Relaxed surfaces of GeS (Pnma)

Miller indices refer to the conventional cell with roughly a = 8.2 Å, b = 3.6 Å, c = 5.5 Å. A slab's termination, or an adsorbate's site, needn't be the most stable one. Unless it was free, the lattice is the bulk crystal's, which may come from another functional.

A (100) slab (8 Ge and 8 S atoms), relaxed in r2SCAN+D4:
16
Lattice="3.6421 0 0 0 5.6256 0 0 0 28.4985" pbc="T T F"
Ge 2.732 0.297 6.917
S 2.732 3.503 7.263
S 0.911 0.671 8.491
Ge 0.911 3.067 8.806
Ge 2.732 2.571 11.206
S 2.732 4.961 11.498
S 0.911 2.148 12.757
Ge 0.911 5.384 13.047
Ge 2.732 0.242 15.451
S 2.732 3.477 15.742
S 0.911 0.665 17.001
Ge 0.911 3.054 17.293
Ge 2.732 2.559 19.693
S 2.732 4.955 20.008
S 0.911 2.123 21.236
Ge 0.911 5.329 21.581
